Relaxed structures: Fd-3m TiW(100) [bcc (100)] on Im-3m W(100)

1 cell of TiW(100) on 2 of W(100), with [01-1] along [01-1]; the film is strained by −0.4% and −0.4% in the plane and +0.5% along its normal. The learned potential PET-MAD placed the film on the substrate, for up to three pairs of terminations. DFT then relaxed up to 6 Å on each side of the interface, with the rest of the substrate held and the rest of the film rigid, and the same atoms of each slab alone.

The interface (8 Ti and 24 W atoms), relaxed in r2SCAN+rVV10:
32
Lattice="3.1589 3.1589 0 -3.1589 3.1589 0 0 0 38.4" pbc="T T F"
W -1.573 1.579 7.385
W -1.573 4.738 7.385
W -3.156 3.159 8.78
W 0.002 3.159 8.78
W -1.579 1.579 10.43
W 1.58 1.579 10.43
W 0 0 11.974
W 0 3.159 11.974
W -1.579 1.581 13.581
W 1.58 1.58 13.572
W 0 0.002 15.133
W 0 3.161 15.145
W -1.579 1.583 16.742
W 1.579 1.583 16.716
W 0 0.005 18.278
W 0 3.164 18.302
Ti -1.58 1.586 19.858
W 1.579 1.587 19.877
Ti 0 3.167 21.445
W 0 0.009 21.465
W -1.579 1.59 23.056
Ti 1.58 1.59 23.05
Ti 0.001 0.011 24.64
W 0.001 3.17 24.645
Ti -1.579 1.59 26.227
W 1.581 1.59 26.227
W 0.001 0.01 27.803
Ti -0.001 3.17 27.841
W -1.578 1.589 29.417
Ti 1.58 1.588 29.434
W 0.004 3.172 30.775
Ti -0.002 0.008 31.026

The strained slab of Fd-3m TiW(100) [bcc (100)] alone (8 Ti and 8 W atoms), relaxed in r2SCAN+rVV10:
16
Lattice="3.1589 3.1589 0 -3.1589 3.1589 0 0 0 25.6" pbc="T T F"
Ti -1.576 1.599 7.287
W 1.584 1.6 7.537
Ti 0.004 3.179 8.803
W 0.004 0.02 8.86
W -1.575 1.6 10.42
Ti 1.584 1.6 10.406
Ti 0.005 0.021 12.038
W 0.004 3.179 12.049
Ti -1.576 1.6 13.589
W 1.584 1.6 13.589
W 0.005 0.019 15.166
Ti 0.003 3.18 15.203
W -1.575 1.599 16.779
Ti 1.583 1.597 16.797
W 0.008 3.182 18.137
Ti 0.001 0.018 18.388
